Relaxed surfaces of In3Te2 (R-3m)

Miller indices refer to the conventional cell with roughly a = 4.3 Å, c = 170.1 Å. A slab's termination, or an adsorbate's site, needn't be the most stable one. Unless it was free, the lattice is the bulk crystal's, which may come from another functional.

A (0001) slab (18 In and 12 Te atoms), relaxed in RPBE:
30
Lattice="4.3177 0 0 -2.1588 3.7392 0 0 0 67.7624" pbc="T T F"
Te 0 0 5.279
In 0 2.493 6.788
In 2.159 1.246 9.042
Te 0 0 10.979
In 0 2.493 12.926
Te 2.159 1.246 14.936
In 0 0 16.772
Te 0 2.493 18.929
In 2.159 1.246 20.683
In 0 0 22.849
Te 0 2.493 24.82
In 2.159 1.246 26.713
In 0 0 28.912
Te 0 2.493 30.827
In 2.159 1.246 32.771
In 0 0 34.991
Te 0 2.493 36.935
In 2.159 1.246 38.85
In 0 0 41.049
Te 0 2.493 42.943
In 2.159 1.246 44.914
In 0 0 47.079
Te 0 2.493 48.833
In 2.159 1.246 50.99
Te 0 0 52.827
In 0 2.493 54.837
Te 2.159 1.246 56.783
In 0 0 58.721
In 0 2.493 60.975
Te 2.159 1.246 62.483

A (0001) slab with CO added as an adsorbate (1 C, 54 In, 1 O and 36 Te atoms), relaxed in RPBE with the first 84 atoms held:
92
Lattice="0 7.4785 0 -6.4765 3.7392 0 0 0 67.7624" pbc="T T F"
Te 0 0 4.029
Te -2.159 3.739 4.029
Te -4.318 7.478 4.029
In -4.318 2.493 5.538
In 0 2.493 5.538
In -2.159 6.232 5.538
In -2.159 1.246 7.792
In -4.318 4.986 7.792
In 0 4.986 7.792
Te 0 0 9.729
Te -2.159 3.739 9.729
Te -4.318 7.478 9.729
In -4.318 2.493 11.676
In 0 2.493 11.676
In -2.159 6.232 11.676
Te -2.159 1.246 13.686
Te -4.318 4.986 13.686
Te 0 4.986 13.686
In 0 0 15.522
In -2.159 3.739 15.522
In -4.318 7.478 15.522
Te -4.318 2.493 17.679
Te 0 2.493 17.679
Te -2.159 6.232 17.679
In -2.159 1.246 19.433
In -4.318 4.986 19.433
In 0 4.986 19.433
In 0 0 21.599
In -2.159 3.739 21.599
In -4.318 7.478 21.599
Te -4.318 2.493 23.57
Te 0 2.493 23.57
Te -2.159 6.232 23.57
In -2.159 1.246 25.463
In -4.318 4.986 25.463
In 0 4.986 25.463
In 0 0 27.662
In -2.159 3.739 27.662
In -4.318 7.478 27.662
Te -4.318 2.493 29.577
Te 0 2.493 29.577
Te -2.159 6.232 29.577
In -2.159 1.246 31.521
In -4.318 4.986 31.521
In 0 4.986 31.521
In 0 0 33.741
In -2.159 3.739 33.741
In -4.318 7.478 33.741
Te -4.318 2.493 35.685
Te 0 2.493 35.685
Te -2.159 6.232 35.685
In -2.159 1.246 37.6
In -4.318 4.986 37.6
In 0 4.986 37.6
In 0 0 39.799
In -2.159 3.739 39.799
In -4.318 7.478 39.799
Te -4.318 2.493 41.693
Te 0 2.493 41.693
Te -2.159 6.232 41.693
In -2.159 1.246 43.664
In -4.318 4.986 43.664
In 0 4.986 43.664
In 0 0 45.829
In -2.159 3.739 45.829
In -4.318 7.478 45.829
Te -4.318 2.493 47.583
Te 0 2.493 47.583
Te -2.159 6.232 47.583
In -2.159 1.246 49.74
In -4.318 4.986 49.74
In 0 4.986 49.74
Te 0 0 51.577
Te -2.159 3.739 51.577
Te -4.318 7.478 51.577
In -4.318 2.493 53.587
In 0 2.493 53.587
In -2.159 6.232 53.587
Te -2.159 1.246 55.533
Te -4.318 4.986 55.533
Te 0 4.986 55.533
In 0 0 57.471
In -2.159 3.739 57.471
In -4.318 7.478 57.471
In -5.923 5.793 59.793
In -4.86 9.533 59.79
Te -2.154 7.874 59.942
In -2.153 5.002 60.299
Te -4.423 4.172 61.771
Te -6.358 7.913 61.771
C -2.064 7.844 64.904
O -1.68 1.408 65.156

A (0001) slab (54 In and 36 Te atoms), relaxed in RPBE with the first 84 atoms held:
90
Lattice="0 7.4785 0 -6.4765 3.7392 0 0 0 67.7624" pbc="T T F"
Te 0 0 4.029
Te -2.159 3.739 4.029
Te -4.318 7.478 4.029
In -4.318 2.493 5.538
In 0 2.493 5.538
In -2.159 6.232 5.538
In -2.159 1.246 7.792
In -4.318 4.986 7.792
In 0 4.986 7.792
Te 0 0 9.729
Te -2.159 3.739 9.729
Te -4.318 7.478 9.729
In -4.318 2.493 11.676
In 0 2.493 11.676
In -2.159 6.232 11.676
Te -2.159 1.246 13.686
Te -4.318 4.986 13.686
Te 0 4.986 13.686
In 0 0 15.522
In -2.159 3.739 15.522
In -4.318 7.478 15.522
Te -4.318 2.493 17.679
Te 0 2.493 17.679
Te -2.159 6.232 17.679
In -2.159 1.246 19.433
In -4.318 4.986 19.433
In 0 4.986 19.433
In 0 0 21.599
In -2.159 3.739 21.599
In -4.318 7.478 21.599
Te -4.318 2.493 23.57
Te 0 2.493 23.57
Te -2.159 6.232 23.57
In -2.159 1.246 25.463
In -4.318 4.986 25.463
In 0 4.986 25.463
In 0 0 27.662
In -2.159 3.739 27.662
In -4.318 7.478 27.662
Te -4.318 2.493 29.577
Te 0 2.493 29.577
Te -2.159 6.232 29.577
In -2.159 1.246 31.521
In -4.318 4.986 31.521
In 0 4.986 31.521
In 0 0 33.741
In -2.159 3.739 33.741
In -4.318 7.478 33.741
Te -4.318 2.493 35.685
Te 0 2.493 35.685
Te -2.159 6.232 35.685
In -2.159 1.246 37.6
In -4.318 4.986 37.6
In 0 4.986 37.6
In 0 0 39.799
In -2.159 3.739 39.799
In -4.318 7.478 39.799
Te -4.318 2.493 41.693
Te 0 2.493 41.693
Te -2.159 6.232 41.693
In -2.159 1.246 43.664
In -4.318 4.986 43.664
In 0 4.986 43.664
In 0 0 45.829
In -2.159 3.739 45.829
In -4.318 7.478 45.829
Te -4.318 2.493 47.583
Te 0 2.493 47.583
Te -2.159 6.232 47.583
In -2.159 1.246 49.74
In -4.318 4.986 49.74
In 0 4.986 49.74
Te 0 0 51.577
Te -2.159 3.739 51.577
Te -4.318 7.478 51.577
In -4.318 2.493 53.587
In 0 2.493 53.587
In -2.159 6.232 53.587
Te -2.159 1.246 55.533
Te -4.318 4.986 55.533
Te 0 4.986 55.533
In 0 0 57.471
In -2.159 3.739 57.471
In -4.318 7.478 57.471
In -5.923 5.793 59.793
In -4.86 9.533 59.79
Te -2.154 7.874 59.942
In -2.153 5.002 60.299
Te -4.423 4.172 61.771
Te -6.358 7.913 61.771

A (0001) slab with CO2H added as an adsorbate (1 C, 1 H, 54 In, 2 O and 36 Te atoms), relaxed in RPBE with the first 84 atoms held:
94
Lattice="0 7.4785 0 -6.4765 3.7392 0 0 0 67.7624" pbc="T T F"
Te 0 0 4.029
Te -2.159 3.739 4.029
Te -4.318 7.478 4.029
In -4.318 2.493 5.538
In 0 2.493 5.538
In -2.159 6.232 5.538
In -2.159 1.246 7.792
In -4.318 4.986 7.792
In 0 4.986 7.792
Te 0 0 9.729
Te -2.159 3.739 9.729
Te -4.318 7.478 9.729
In -4.318 2.493 11.676
In 0 2.493 11.676
In -2.159 6.232 11.676
Te -2.159 1.246 13.686
Te -4.318 4.986 13.686
Te 0 4.986 13.686
In 0 0 15.522
In -2.159 3.739 15.522
In -4.318 7.478 15.522
Te -4.318 2.493 17.679
Te 0 2.493 17.679
Te -2.159 6.232 17.679
In -2.159 1.246 19.433
In -4.318 4.986 19.433
In 0 4.986 19.433
In 0 0 21.599
In -2.159 3.739 21.599
In -4.318 7.478 21.599
Te -4.318 2.493 23.57
Te 0 2.493 23.57
Te -2.159 6.232 23.57
In -2.159 1.246 25.463
In -4.318 4.986 25.463
In 0 4.986 25.463
In 0 0 27.662
In -2.159 3.739 27.662
In -4.318 7.478 27.662
Te -4.318 2.493 29.577
Te 0 2.493 29.577
Te -2.159 6.232 29.577
In -2.159 1.246 31.521
In -4.318 4.986 31.521
In 0 4.986 31.521
In 0 0 33.741
In -2.159 3.739 33.741
In -4.318 7.478 33.741
Te -4.318 2.493 35.685
Te 0 2.493 35.685
Te -2.159 6.232 35.685
In -2.159 1.246 37.6
In -4.318 4.986 37.6
In 0 4.986 37.6
In 0 0 39.799
In -2.159 3.739 39.799
In -4.318 7.478 39.799
Te -4.318 2.493 41.693
Te 0 2.493 41.693
Te -2.159 6.232 41.693
In -2.159 1.246 43.664
In -4.318 4.986 43.664
In 0 4.986 43.664
In 0 0 45.829
In -2.159 3.739 45.829
In -4.318 7.478 45.829
Te -4.318 2.493 47.583
Te 0 2.493 47.583
Te -2.159 6.232 47.583
In -2.159 1.246 49.74
In -4.318 4.986 49.74
In 0 4.986 49.74
Te 0 0 51.577
Te -2.159 3.739 51.577
Te -4.318 7.478 51.577
In -4.318 2.493 53.587
In 0 2.493 53.587
In -2.159 6.232 53.587
Te -2.159 1.246 55.533
Te -4.318 4.986 55.533
Te 0 4.986 55.533
In 0 0 57.471
In -2.159 3.739 57.471
In -4.318 7.478 57.471
In -3.938 2.34 59.784
In -2.528 6.089 59.776
Te -6.474 8.079 59.94
Te -4.073 4.503 61.749
Te -2.401 8.235 61.754
In -0.002 2.294 62.009
C -0.078 3.098 64.139
O -5.948 8.06 64.245
O -0.582 2.516 65.076
H -6.004 8.328 65.192

A (0001) slab with CO2H added as an adsorbate (1 C, 1 H, 54 In, 2 O and 36 Te atoms), relaxed in RPBE with the first 84 atoms held:
94
Lattice="0 7.4785 0 -6.4765 3.7392 0 0 0 67.7624" pbc="T T F"
Te 0 0 4.029
Te -2.159 3.739 4.029
Te -4.318 7.478 4.029
In -4.318 2.493 5.538
In 0 2.493 5.538
In -2.159 6.232 5.538
In -2.159 1.246 7.792
In -4.318 4.986 7.792
In 0 4.986 7.792
Te 0 0 9.729
Te -2.159 3.739 9.729
Te -4.318 7.478 9.729
In -4.318 2.493 11.676
In 0 2.493 11.676
In -2.159 6.232 11.676
Te -2.159 1.246 13.686
Te -4.318 4.986 13.686
Te 0 4.986 13.686
In 0 0 15.522
In -2.159 3.739 15.522
In -4.318 7.478 15.522
Te -4.318 2.493 17.679
Te 0 2.493 17.679
Te -2.159 6.232 17.679
In -2.159 1.246 19.433
In -4.318 4.986 19.433
In 0 4.986 19.433
In 0 0 21.599
In -2.159 3.739 21.599
In -4.318 7.478 21.599
Te -4.318 2.493 23.57
Te 0 2.493 23.57
Te -2.159 6.232 23.57
In -2.159 1.246 25.463
In -4.318 4.986 25.463
In 0 4.986 25.463
In 0 0 27.662
In -2.159 3.739 27.662
In -4.318 7.478 27.662
Te -4.318 2.493 29.577
Te 0 2.493 29.577
Te -2.159 6.232 29.577
In -2.159 1.246 31.521
In -4.318 4.986 31.521
In 0 4.986 31.521
In 0 0 33.741
In -2.159 3.739 33.741
In -4.318 7.478 33.741
Te -4.318 2.493 35.685
Te 0 2.493 35.685
Te -2.159 6.232 35.685
In -2.159 1.246 37.6
In -4.318 4.986 37.6
In 0 4.986 37.6
In 0 0 39.799
In -2.159 3.739 39.799
In -4.318 7.478 39.799
Te -4.318 2.493 41.693
Te 0 2.493 41.693
Te -2.159 6.232 41.693
In -2.159 1.246 43.664
In -4.318 4.986 43.664
In 0 4.986 43.664
In 0 0 45.829
In -2.159 3.739 45.829
In -4.318 7.478 45.829
Te -4.318 2.493 47.583
Te 0 2.493 47.583
Te -2.159 6.232 47.583
In -2.159 1.246 49.74
In -4.318 4.986 49.74
In 0 4.986 49.74
Te 0 0 51.577
Te -2.159 3.739 51.577
Te -4.318 7.478 51.577
In -4.318 2.493 53.587
In 0 2.493 53.587
In -2.159 6.232 53.587
Te -2.159 1.246 55.533
Te -4.318 4.986 55.533
Te 0 4.986 55.533
In 0 0 57.471
In -2.159 3.739 57.471
In -4.318 7.478 57.471
In -0.206 2.599 59.679
In -1.978 6.348 59.688
In -4.311 9.733 59.703
Te -4.344 4.987 61.044
Te -0.001 4.973 61.377
Te -2.154 8.715 61.378
H -5.344 6.653 63.194
C -4.365 5.003 63.344
O -4.986 6.06 63.89
O -3.84 4.123 63.96

A (0001) slab (54 In and 36 Te atoms), relaxed in RPBE with the first 84 atoms held:
90
Lattice="0 7.4785 0 -6.4765 3.7392 0 0 0 67.7624" pbc="T T F"
Te 0 0 4.029
Te -2.159 3.739 4.029
Te -4.318 7.478 4.029
In -4.318 2.493 5.538
In 0 2.493 5.538
In -2.159 6.232 5.538
In -2.159 1.246 7.792
In -4.318 4.986 7.792
In 0 4.986 7.792
Te 0 0 9.729
Te -2.159 3.739 9.729
Te -4.318 7.478 9.729
In -4.318 2.493 11.676
In 0 2.493 11.676
In -2.159 6.232 11.676
Te -2.159 1.246 13.686
Te -4.318 4.986 13.686
Te 0 4.986 13.686
In 0 0 15.522
In -2.159 3.739 15.522
In -4.318 7.478 15.522
Te -4.318 2.493 17.679
Te 0 2.493 17.679
Te -2.159 6.232 17.679
In -2.159 1.246 19.433
In -4.318 4.986 19.433
In 0 4.986 19.433
In 0 0 21.599
In -2.159 3.739 21.599
In -4.318 7.478 21.599
Te -4.318 2.493 23.57
Te 0 2.493 23.57
Te -2.159 6.232 23.57
In -2.159 1.246 25.463
In -4.318 4.986 25.463
In 0 4.986 25.463
In 0 0 27.662
In -2.159 3.739 27.662
In -4.318 7.478 27.662
Te -4.318 2.493 29.577
Te 0 2.493 29.577
Te -2.159 6.232 29.577
In -2.159 1.246 31.521
In -4.318 4.986 31.521
In 0 4.986 31.521
In 0 0 33.741
In -2.159 3.739 33.741
In -4.318 7.478 33.741
Te -4.318 2.493 35.685
Te 0 2.493 35.685
Te -2.159 6.232 35.685
In -2.159 1.246 37.6
In -4.318 4.986 37.6
In 0 4.986 37.6
In 0 0 39.799
In -2.159 3.739 39.799
In -4.318 7.478 39.799
Te -4.318 2.493 41.693
Te 0 2.493 41.693
Te -2.159 6.232 41.693
In -2.159 1.246 43.664
In -4.318 4.986 43.664
In 0 4.986 43.664
In 0 0 45.829
In -2.159 3.739 45.829
In -4.318 7.478 45.829
Te -4.318 2.493 47.583
Te 0 2.493 47.583
Te -2.159 6.232 47.583
In -2.159 1.246 49.74
In -4.318 4.986 49.74
In 0 4.986 49.74
Te 0 0 51.577
Te -2.159 3.739 51.577
Te -4.318 7.478 51.577
In -4.318 2.493 53.587
In 0 2.493 53.587
In -2.159 6.232 53.587
Te -2.159 1.246 55.533
Te -4.318 4.986 55.533
Te 0 4.986 55.533
In 0 0 57.471
In -2.159 3.739 57.471
In -4.318 7.478 57.471
In -6.474 6.224 59.735
In -2.156 6.224 59.735
In -4.315 9.963 59.735
Te -4.315 4.977 61.243
Te -6.474 8.717 61.244
Te -2.156 8.717 61.243
